Relaxed structures from a DFT study of Fe on Ga's site at the threading edge (a-type) dislocation in GaN (P63mc)

They can include metastable forms and reference structures, such as a clean host or a free molecule. Learned potentials proposed many of the starting structures, and made any amorphous part.

The defect in the dipole's cell (FeGa339N340, net moment 3 μB), relaxed in r2SCAN:
680
Lattice="27.1054 0 -0.0001 1.511 27.6512 -0.0001 0 0 10.3674" pbc="T T T"
Ga 16.188 1.615 0
Ga 19.52 1.556 0
Ga 22.86 1.604 0
Ga 12.819 1.769 0
Ga 26.247 1.752 0.001
Ga 2.555 1.933 0.001
Ga 9.426 1.945 0
Ga 4.122 4.734 0.001
Ga 7.866 4.753 0.002
Ga 17.973 9.805 0.001
Ga 21.074 9.769 0.001
Ga 24.167 9.848 0.002
Ga 14.91 9.945 0
Ga 27.195 10.046 0.002
Ga 11.895 10.134 0.001
Ga 19.519 12.538 0
Ga 22.581 12.559 0.001
Ga 16.496 12.693 -0.001
Ga 25.588 12.765 0.001
Ga 13.502 12.9 0
Ga 1.443 13.06 0
Ga 10.528 13.128 0.001
Ga 4.451 13.269 0
Ga 7.514 13.29 0
Ga 24.016 15.464 0
Ga 15.083 15.668 -0.001
Ga 26.977 15.771 0.002
Ga 12.084 15.868 0.002
Ga 2.893 15.977 0.004
Ga 9.048 16.019 0.003
Ga 5.968 16.059 0.003
Ga 25.318 18.481 0.008
Ga 13.709 18.61 0.003
Ga 1.263 18.686 0.006
Ga 10.628 18.75 0.004
Ga 4.373 18.798 0.004
Ga 7.507 18.818 0.004
Ga 18.888 21.108 0.009
Ga 23.172 21.129 0.007
Ga 26.483 21.335 0.003
Ga 12.348 21.449 0.001
Ga 2.645 21.489 0.002
Ga 9.12 21.542 0.002
Ga 5.889 21.558 0.002
Ga 21.028 23.709 0.003
Ga 17.538 23.894 0.008
Ga 24.535 23.912 0.006
Ga 14.151 24.076 0.002
Ga 27.941 24.099 0.002
Ga 4.194 24.241 0.001
Ga 10.812 24.226 0.001
Ga 7.506 24.283 0.001
Ga 19.345 26.498 0
Ga 22.718 26.499 0.001
Ga 15.943 26.662 0.003
Ga 26.136 26.664 0.003
Ga 2.44 26.84 0.002
Ga 12.556 26.837 0.002
Ga 5.834 26.991 0
Ga 9.176 26.99 0
N 17.976 9.811 1.946
N 21.078 9.773 1.945
N 24.173 9.853 1.945
N 14.905 9.955 1.948
N 11.877 10.149 1.946
N 27.211 10.056 1.944
N 3.034 10.38 1.925
N 8.942 10.422 1.926
N 5.987 10.654 1.902
N 19.525 12.548 1.935
N 22.578 12.568 1.935
N 16.502 12.702 1.941
N 25.58 12.779 1.941
N 13.51 12.92 1.945
N 1.434 13.072 1.939
N 10.533 13.141 1.94
N 4.437 13.298 1.932
N 7.526 13.319 1.932
N 21.044 15.256 1.914
N 18.048 15.415 1.928
N 24.014 15.478 1.933
N 15.088 15.69 1.943
N 26.968 15.79 1.943
N 12.09 15.885 1.944
N 2.882 15.995 1.942
N 9.058 16.036 1.942
N 5.968 16.073 1.942
N 19.61 18.036 1.879
N 22.456 18.13 1.909
N 16.715 18.444 1.938
N 25.344 18.503 1.943
N 13.696 18.626 1.946
N 1.272 18.699 1.946
N 4.377 18.804 1.948
N 7.51 18.823 1.948
N 10.628 18.76 1.948
N 18.666 21.204 1.913
N 19.522 1.534 1.965
N 16.191 1.591 1.966
N 22.859 1.576 1.966
N 12.816 1.748 1.966
N 26.249 1.723 1.965
N 2.559 1.907 1.968
N 9.421 1.925 1.969
N 5.994 2.086 1.975
N 17.881 4.279 1.96
N 21.166 4.264 1.96
N 24.474 4.334 1.961
N 14.584 4.373 1.962
N 0.731 4.493 1.964
N 11.24 4.537 1.965
N 4.168 4.707 1.973
N 7.817 4.727 1.974
N 19.524 7.007 1.954
N 22.735 7.028 1.954
N 16.321 7.073 1.955
N 25.957 7.142 1.955
N 13.118 7.214 1.956
N 2.093 7.361 1.953
N 9.891 7.416 1.954
N 5.211 7.798 1.952
N 6.78 7.809 1.953
N 23.32 21.139 1.952
N 15.524 21.299 1.951
N 26.53 21.336 1.954
N 12.329 21.447 1.954
N 2.659 21.481 1.956
N 9.117 21.537 1.955
N 5.892 21.55 1.956
N 21.035 23.659 1.982
N 17.519 23.899 1.972
N 24.54 23.884 1.971
N 14.143 24.061 1.963
N 27.945 24.075 1.964
N 4.193 24.22 1.962
N 10.811 24.209 1.962
N 7.506 24.266 1.962
N 19.351 26.469 1.972
N 22.716 26.467 1.971
N 15.94 26.642 1.967
N 26.135 26.631 1.967
N 2.439 26.81 1.966
N 12.555 26.814 1.965
N 5.829 26.965 1.968
N 9.18 26.966 1.968
Ga 17.85 0.679 2.592
Ga 21.194 0.676 2.593
Ga 14.47 0.83 2.594
Ga 24.583 0.82 2.594
Ga 0.887 0.997 2.595
Ga 11.084 1.003 2.594
Ga 4.307 1.168 2.592
Ga 7.68 1.171 2.592
Ga 16.215 3.44 2.592
Ga 19.52 3.382 2.592
Ga 22.832 3.423 2.592
Ga 12.879 3.589 2.593
Ga 26.186 3.562 2.593
Ga 2.483 3.749 2.597
Ga 9.498 3.769 2.597
Ga 5.995 3.965 2.598
Ga 17.907 6.122 2.593
Ga 21.135 6.106 2.593
Ga 14.683 6.217 2.592
Ga 24.376 6.175 2.592
Ga 0.531 6.33 2.592
Ga 11.447 6.379 2.592
Ga 3.819 6.532 2.593
Ga 8.174 6.554 2.594
Ga 19.519 8.845 2.594
Ga 16.399 8.915 2.595
Ga 22.651 8.865 2.595
Ga 25.76 8.978 2.597
Ga 13.322 9.059 2.596
Ga 1.701 9.188 2.598
Ga 10.291 9.249 2.597
Ga 4.611 9.556 2.591
Ga 7.378 9.573 2.59
Ga 17.976 11.642 2.594
Ga 21.058 11.6 2.593
Ga 24.136 11.683 2.595
Ga 14.943 11.799 2.594
Ga 27.152 11.899 2.593
Ga 11.946 12.002 2.593
Ga 3.006 12.201 2.593
Ga 8.973 12.245 2.593
Ga 5.987 12.41 2.593
Ga 19.51 14.361 2.588
Ga 22.582 14.379 2.592
Ga 16.497 14.534 2.59
Ga 25.579 14.611 2.592
Ga 13.527 14.77 2.591
Ga 1.434 14.903 2.594
Ga 10.531 14.974 2.593
Ga 4.444 15.103 2.595
Ga 7.507 15.124 2.595
Ga 21.044 17.038 2.579
Ga 18.066 17.231 2.581
Ga 24 17.295 2.589
Ga 15.144 17.538 2.59
Ga 26.924 17.626 2.596
Ga 12.123 17.724 2.593
Ga 2.853 17.818 2.595
Ga 5.95 17.894 2.594
Ga 9.055 17.86 2.594
Fe 19.683 19.786 2.606
Ga 22.02 19.887 2.563
Ga 17.026 20.275 2.588
Ga 25.015 20.313 2.586
Ga 13.879 20.457 2.587
Ga 28.194 20.52 2.589
Ga 4.297 20.63 2.591
Ga 10.7 20.59 2.59
Ga 7.503 20.652 2.591
Ga 19.182 22.934 2.597
Ga 22.878 22.937 2.6
Ga 15.776 23.125 2.586
Ga 26.304 23.155 2.591
Ga 2.555 23.31 2.591
Ga 12.439 23.279 2.589
Ga 5.862 23.383 2.591
Ga 9.146 23.371 2.591
Ga 21.032 25.558 2.591
Ga 17.599 25.727 2.593
Ga 24.466 25.725 2.592
Ga 14.208 25.896 2.592
Ga 27.881 25.908 2.593
Ga 4.165 26.06 2.592
Ga 7.505 26.109 2.592
Ga 10.838 26.051 2.592
N 17.911 6.127 4.546
N 21.129 6.113 4.546
N 14.708 6.217 4.545
N 24.35 6.18 4.545
N 0.449 6.322 4.542
N 11.532 6.365 4.542
N 3.562 6.49 4.522
N 8.437 6.511 4.523
N 19.516 8.841 4.539
N 16.402 8.905 4.539
N 22.645 8.86 4.538
N 13.34 9.043 4.538
N 25.744 8.967 4.537
N 1.663 9.167 4.533
N 10.332 9.225 4.534
N 4.539 9.54 4.503
N 7.453 9.558 4.503
N 17.968 11.628 4.532
N 21.058 11.59 4.532
N 24.143 11.669 4.533
N 14.937 11.782 4.535
N 27.159 11.881 4.534
N 11.942 11.98 4.537
N 3.004 12.195 4.525
N 8.979 12.238 4.525
N 5.989 12.374 4.513
N 19.501 14.344 4.519
N 22.592 14.363 4.522
N 16.493 14.525 4.529
N 25.592 14.596 4.53
N 13.519 14.749 4.536
N 1.443 14.892 4.533
N 10.524 14.961 4.534
N 4.452 15.086 4.53
N 7.5 15.107 4.53
N 21.049 17.006 4.494
N 18.087 17.239 4.511
N 23.996 17.284 4.515
N 15.153 17.52 4.535
N 26.918 17.614 4.538
N 12.124 17.712 4.54
N 2.853 17.809 4.539
N 5.947 17.888 4.539
N 9.051 17.851 4.539
N 20.26 19.856 4.527
N 21.857 19.871 4.544
N 17.123 20.259 4.549
N 24.935 20.309 4.543
N 13.907 20.455 4.548
N 28.171 20.523 4.547
N 4.289 20.636 4.547
N 10.705 20.592 4.547
N 7.501 20.657 4.547
N 17.846 0.701 4.56
N 21.196 0.701 4.56
N 14.471 0.853 4.558
N 24.584 0.851 4.557
N 0.886 1.028 4.559
N 11.085 1.028 4.559
N 4.312 1.203 4.563
N 7.675 1.203 4.563
N 19.519 3.398 4.553
N 22.83 3.443 4.553
N 16.216 3.456 4.554
N 12.887 3.604 4.554
N 26.178 3.583 4.554
N 2.47 3.764 4.561
N 9.511 3.78 4.562
N 5.995 4.026 4.574
N 19.214 22.947 4.568
N 22.858 22.961 4.571
N 15.786 23.134 4.557
N 26.292 23.172 4.559
N 2.551 23.331 4.555
N 12.442 23.295 4.554
N 5.86 23.4 4.553
N 9.145 23.386 4.553
N 21.032 25.584 4.568
N 17.605 25.744 4.562
N 24.465 25.757 4.559
N 14.209 25.921 4.557
N 27.88 25.939 4.557
N 4.168 26.089 4.558
N 7.505 26.132 4.557
N 10.834 26.077 4.558
Ga 4.885 7.716 5.087
Ga 7.111 7.732 5.088
Ga 16.188 1.615 5.184
Ga 19.52 1.556 5.184
Ga 22.86 1.604 5.184
Ga 12.819 1.77 5.184
Ga 26.247 1.752 5.184
Ga 2.555 1.933 5.184
Ga 9.426 1.946 5.184
Ga 5.995 2.12 5.181
Ga 17.881 4.293 5.182
Ga 21.163 4.28 5.182
Ga 14.59 4.386 5.181
Ga 24.466 4.353 5.181
Ga 0.711 4.508 5.179
Ga 11.261 4.546 5.178
Ga 4.122 4.734 5.185
Ga 7.866 4.753 5.186
Ga 19.522 7.012 5.182
Ga 22.721 7.034 5.182
Ga 16.332 7.075 5.182
Ga 25.912 7.144 5.18
Ga 13.165 7.212 5.179
Ga 1.947 7.352 5.18
Ga 10.042 7.403 5.181
Ga 17.973 9.805 5.185
Ga 21.074 9.769 5.185
Ga 24.167 9.847 5.186
Ga 14.91 9.945 5.184
Ga 27.196 10.045 5.185
Ga 11.895 10.134 5.185
Ga 3.013 10.377 5.18
Ga 8.969 10.419 5.18
Ga 5.99 10.577 5.169
Ga 19.519 12.539 5.185
Ga 22.581 12.559 5.187
Ga 16.496 12.693 5.184
Ga 25.589 12.764 5.185
Ga 13.502 12.9 5.184
Ga 1.444 13.06 5.184
Ga 10.528 13.128 5.184
Ga 4.452 13.269 5.184
Ga 7.514 13.29 5.184
Ga 21.04 15.248 5.184
Ga 18.054 15.419 5.181
Ga 24.02 15.463 5.185
Ga 15.083 15.668 5.183
Ga 26.978 15.77 5.186
Ga 12.083 15.868 5.186
Ga 2.893 15.977 5.187
Ga 9.048 16.019 5.187
Ga 5.968 16.059 5.187
Ga 19.654 18.094 5.168
Ga 22.426 18.104 5.188
Ga 16.74 18.421 5.182
Ga 25.325 18.482 5.192
Ga 13.708 18.61 5.187
Ga 1.266 18.687 5.19
Ga 10.628 18.75 5.187
Ga 4.375 18.798 5.188
Ga 7.507 18.818 5.187
Ga 18.859 21.107 5.159
Ga 23.227 21.141 5.192
Ga 15.576 21.292 5.187
Ga 26.495 21.335 5.184
Ga 12.343 21.449 5.184
Ga 2.649 21.489 5.185
Ga 9.119 21.542 5.185
Ga 5.89 21.558 5.185
Ga 21.031 23.704 5.195
Ga 17.531 23.898 5.189
Ga 24.54 23.919 5.193
Ga 14.148 24.078 5.185
Ga 27.944 24.101 5.187
Ga 4.194 24.242 5.185
Ga 10.811 24.227 5.184
Ga 7.506 24.283 5.185
Ga 19.345 26.497 5.185
Ga 22.718 26.498 5.185
Ga 15.942 26.663 5.187
Ga 26.137 26.665 5.187
Ga 2.44 26.841 5.186
Ga 12.555 26.838 5.185
Ga 5.834 26.991 5.184
Ga 9.176 26.99 5.184
N 19.521 1.533 7.149
N 16.192 1.59 7.15
N 22.858 1.576 7.15
N 12.817 1.747 7.149
N 26.25 1.725 7.149
N 17.881 4.279 7.144
N 21.165 4.264 7.144
N 24.474 4.334 7.145
N 14.585 4.372 7.146
N 0.731 4.494 7.148
N 11.241 4.536 7.149
N 19.524 7.008 7.138
N 22.735 7.029 7.138
N 16.321 7.074 7.139
N 25.957 7.143 7.139
N 13.119 7.214 7.14
N 2.093 7.361 7.137
N 9.891 7.415 7.138
N 5.211 7.798 7.136
N 6.78 7.809 7.137
N 17.976 9.814 7.13
N 21.078 9.776 7.129
N 24.172 9.856 7.129
N 14.905 9.956 7.131
N 11.877 10.149 7.13
N 27.211 10.055 7.128
N 3.035 10.379 7.109
N 8.942 10.422 7.109
N 5.988 10.653 7.086
N 19.526 12.556 7.119
N 22.574 12.577 7.12
N 16.503 12.704 7.125
N 25.582 12.776 7.124
N 13.509 12.92 7.129
N 1.435 13.07 7.123
N 10.533 13.14 7.123
N 4.437 13.297 7.115
N 7.526 13.318 7.115
N 21.038 15.285 7.101
N 18.049 15.425 7.112
N 24.022 15.471 7.116
N 15.086 15.688 7.127
N 26.972 15.786 7.127
N 12.089 15.884 7.128
N 2.884 15.994 7.126
N 9.058 16.035 7.126
N 5.969 16.073 7.126
N 19.576 18.103 7.081
N 22.489 18.124 7.095
N 16.698 18.444 7.12
N 25.36 18.502 7.128
N 13.689 18.625 7.129
N 1.282 18.699 7.13
N 4.381 18.804 7.132
N 7.51 18.823 7.132
N 10.625 18.76 7.131
N 18.594 21.156 7.098
N 23.466 21.18 7.121
N 15.496 21.303 7.138
N 26.573 21.342 7.136
N 12.32 21.449 7.138
N 2.673 21.484 7.138
N 9.115 21.538 7.139
N 5.896 21.551 7.139
N 14.139 24.063 7.147
N 27.952 24.081 7.147
N 4.196 24.222 7.146
N 10.81 24.21 7.146
N 7.507 24.268 7.146
N 2.441 26.812 7.149
N 12.555 26.815 7.149
N 2.559 1.908 7.152
N 9.421 1.925 7.152
N 5.994 2.086 7.159
N 4.168 4.707 7.157
N 7.817 4.727 7.158
N 21.035 23.644 7.168
N 17.516 23.887 7.154
N 24.554 23.902 7.156
N 19.351 26.465 7.155
N 22.715 26.465 7.155
N 15.941 26.638 7.151
N 26.139 26.636 7.151
N 5.83 26.966 7.151
N 9.18 26.967 7.151
Ga 19.915 19.931 7.658
Ga 22.143 19.95 7.671
Ga 17.85 0.676 7.776
Ga 21.192 0.675 7.776
Ga 14.471 0.828 7.777
Ga 24.585 0.824 7.778
Ga 0.888 0.999 7.779
Ga 11.084 1.004 7.778
Ga 4.308 1.169 7.776
Ga 7.68 1.171 7.776
Ga 16.216 3.439 7.776
Ga 19.52 3.382 7.776
Ga 22.831 3.423 7.776
Ga 12.88 3.589 7.777
Ga 26.186 3.564 7.777
Ga 2.483 3.75 7.781
Ga 9.498 3.769 7.781
Ga 5.995 3.966 7.782
Ga 17.907 6.122 7.776
Ga 21.135 6.106 7.776
Ga 14.684 6.217 7.776
Ga 24.375 6.175 7.776
Ga 0.53 6.331 7.775
Ga 11.448 6.379 7.775
Ga 3.819 6.532 7.777
Ga 8.174 6.554 7.778
Ga 19.519 8.846 7.778
Ga 16.4 8.916 7.779
Ga 22.651 8.866 7.779
Ga 25.759 8.979 7.78
Ga 13.322 9.059 7.779
Ga 1.701 9.187 7.781
Ga 10.291 9.249 7.781
Ga 4.611 9.555 7.774
Ga 7.378 9.573 7.774
Ga 17.978 11.646 7.777
Ga 21.058 11.604 7.777
Ga 24.133 11.687 7.778
Ga 14.944 11.8 7.777
Ga 27.153 11.897 7.777
Ga 11.946 12.001 7.777
Ga 3.007 12.2 7.777
Ga 8.973 12.244 7.777
Ga 5.988 12.409 7.777
Ga 19.511 14.372 7.772
Ga 22.576 14.393 7.774
Ga 16.499 14.538 7.773
Ga 25.583 14.606 7.776
Ga 13.526 14.769 7.775
Ga 1.437 14.901 7.777
Ga 10.531 14.973 7.777
Ga 4.446 15.101 7.779
Ga 7.507 15.123 7.779
Ga 21.037 17.083 7.75
Ga 18.059 17.246 7.761
Ga 24.014 17.287 7.775
Ga 15.136 17.536 7.774
Ga 26.934 17.622 7.779
Ga 12.119 17.722 7.776
Ga 2.859 17.816 7.779
Ga 5.952 17.894 7.778
Ga 9.054 17.859 7.778
Ga 16.993 20.267 7.769
Ga 25.076 20.316 7.782
Ga 13.865 20.456 7.773
Ga 28.216 20.521 7.775
Ga 4.304 20.631 7.775
Ga 10.695 20.59 7.774
Ga 7.504 20.652 7.775
Ga 19.162 22.911 7.772
Ga 22.901 22.934 7.78
Ga 15.767 23.122 7.772
Ga 26.312 23.158 7.772
Ga 2.559 23.312 7.774
Ga 12.437 23.28 7.773
Ga 5.863 23.384 7.775
Ga 9.146 23.372 7.774
Ga 21.031 25.549 7.774
Ga 17.601 25.72 7.777
Ga 24.47 25.733 7.778
Ga 14.207 25.897 7.776
Ga 27.883 25.912 7.777
Ga 4.166 26.061 7.776
Ga 7.506 26.11 7.775
Ga 10.838 26.052 7.776
N 17.846 0.702 9.743
N 21.196 0.701 9.743
N 14.471 0.852 9.741
N 24.584 0.85 9.741
N 0.886 1.027 9.743
N 11.085 1.027 9.743
N 4.312 1.202 9.747
N 7.675 1.203 9.747
N 19.519 3.398 9.737
N 22.83 3.443 9.737
N 16.216 3.456 9.737
N 12.887 3.603 9.738
N 26.178 3.583 9.738
N 2.47 3.764 9.745
N 9.511 3.78 9.746
N 17.911 6.127 9.73
N 21.129 6.113 9.729
N 14.708 6.217 9.729
N 24.35 6.18 9.729
N 0.449 6.322 9.725
N 11.532 6.365 9.726
N 3.562 6.49 9.706
N 8.437 6.511 9.707
N 19.516 8.84 9.722
N 16.401 8.905 9.722
N 22.645 8.86 9.722
N 13.339 9.043 9.721
N 25.744 8.967 9.72
N 1.663 9.167 9.717
N 10.332 9.225 9.718
N 4.539 9.54 9.687
N 7.453 9.558 9.687
N 17.967 11.628 9.716
N 21.057 11.59 9.715
N 24.143 11.67 9.716
N 14.937 11.782 9.719
N 27.159 11.882 9.718
N 11.942 11.98 9.72
N 3.003 12.195 9.709
N 8.979 12.238 9.709
N 5.989 12.374 9.697
N 19.5 14.342 9.703
N 22.591 14.363 9.704
N 16.493 14.524 9.712
N 25.59 14.597 9.715
N 13.519 14.749 9.72
N 1.442 14.892 9.717
N 10.524 14.962 9.718
N 4.451 15.086 9.714
N 7.5 15.107 9.714
N 21.043 17.002 9.664
N 18.084 17.239 9.69
N 23.987 17.287 9.705
N 15.154 17.52 9.72
N 26.914 17.614 9.722
N 12.125 17.712 9.724
N 2.851 17.809 9.723
N 5.947 17.888 9.723
N 9.051 17.851 9.723
N 20.242 19.845 9.697
N 21.804 19.861 9.719
N 17.15 20.252 9.729
N 24.914 20.309 9.742
N 13.915 20.454 9.735
N 28.165 20.523 9.735
N 4.287 20.636 9.732
N 10.708 20.592 9.732
N 7.502 20.657 9.731
N 19.22 22.943 9.741
N 15.791 23.131 9.742
N 26.29 23.171 9.741
N 2.55 23.33 9.738
N 12.444 23.294 9.738
N 5.86 23.4 9.737
N 9.146 23.386 9.737
N 17.607 25.741 9.745
N 24.464 25.754 9.746
N 14.21 25.919 9.742
N 27.879 25.938 9.742
N 4.168 26.089 9.742
N 7.505 26.132 9.741
N 10.834 26.076 9.742
N 5.995 4.025 9.758
N 22.852 22.957 9.752
N 21.033 25.587 9.75
Ga 4.885 7.716 10.271
Ga 7.111 7.732 10.272
Ga 19.652 18.086 10.346
Ga 5.995 2.119 10.365
Ga 17.881 4.293 10.366
Ga 21.163 4.28 10.366
Ga 14.59 4.386 10.364
Ga 24.467 4.353 10.365
Ga 0.711 4.507 10.363
Ga 11.262 4.546 10.362
Ga 19.522 7.012 10.366
Ga 22.721 7.034 10.366
Ga 16.332 7.075 10.365
Ga 25.912 7.144 10.364
Ga 13.165 7.212 10.363
Ga 1.946 7.352 10.364
Ga 10.042 7.403 10.364
Ga 3.012 10.378 10.364
Ga 8.969 10.419 10.364
Ga 5.99 10.577 10.352
Ga 21.039 15.248 10.361
Ga 18.054 15.42 10.362
Ga 22.407 18.11 10.359
Ga 16.744 18.421 10.366
Ga 15.595 21.287 10.365
